Relaxed crystal structures

YCu4In (F-43m), relaxed in r2SCAN:
{"group": "F-43m", "cell": {"a": 7.178}, "sites": [["Y", "4a", 0, 0, 0], ["Cu", "16e", 0.6246, 0.6246, 0.6246], ["In", "4c", 0.25, 0.25, 0.25]]}

CaLa2Cu6 (P6/mmm), relaxed in r2SCAN:
{"group": "P6/mmm", "cell": {"a": 7.365, "c": 3.885}, "sites": [["Ca", "1a", 0, 0, 0], ["La", "2c", "1/3", "2/3", 0], ["Cu", "6k", 0.3318, 0, 0.5]]}

RhCu4 (I4/m), relaxed in r2SCAN:
{"group": "I4/m", "cell": {"a": 5.715, "c": 3.676}, "sites": [["Rh", "2a", 0, 0, 0], ["Cu", "8h", 0.1976, 0.4037, 0]]}

RhCu4 (R-3m), relaxed in r2SCAN:
{"group": "R-3m", "cell": {"a": 2.592, "c": 31.13}, "sites": [["Rh", "3a", 0, 0, 0], ["Cu", "6c", 0, 0, 0.4025], ["Cu", "6c", 0, 0, 0.1993]]}

YCu4Si3 (P4/mmm), relaxed in r2SCAN:
{"group": "P4/mmm", "cell": {"a": 3.977, "c": 7.522}, "sites": [["Y", "1a", 0, 0, 0], ["Cu", "4i", 0, 0.5, 0.3252], ["Si", "1b", 0, 0, 0.5], ["Si", "2h", 0.5, 0.5, 0.1542]]}

SrCu3Si2 (C2/m), relaxed in r2SCAN:
{"group": "C2/m", "cell": {"a": 15.26, "b": 3.995, "c": 7.151, "beta": 113.35}, "sites": [["Sr", "4i", 0.1556, 0, 0.0737], ["Cu", "4i", 0.029, 0, 0.3597], ["Cu", "4i", 0.3158, 0, 0.5563], ["Cu", "4i", 0.412, 0, 0.3498], ["Si", "4i", 0.1798, 0, 0.6408], ["Si", "4i", 0.4803, 0, 0.8169]]}

SrCu3Si2 (P6/mmm), relaxed in r2SCAN:
{"group": "P6/mmm", "cell": {"a": 5.469, "c": 3.713}, "sites": [["Sr", "1a", 0, 0, 0], ["Si", "2c", "1/3", "2/3", 0], ["Cu", "3g", 0.5, 0, 0.5]]}

SrCu4Si3 (P4/mmm), relaxed in r2SCAN:
{"group": "P4/mmm", "cell": {"a": 4.1, "c": 7.555}, "sites": [["Sr", "1a", 0, 0, 0], ["Cu", "4i", 0, 0.5, 0.3294], ["Si", "1b", 0, 0, 0.5], ["Si", "2h", 0.5, 0.5, 0.1617]]}
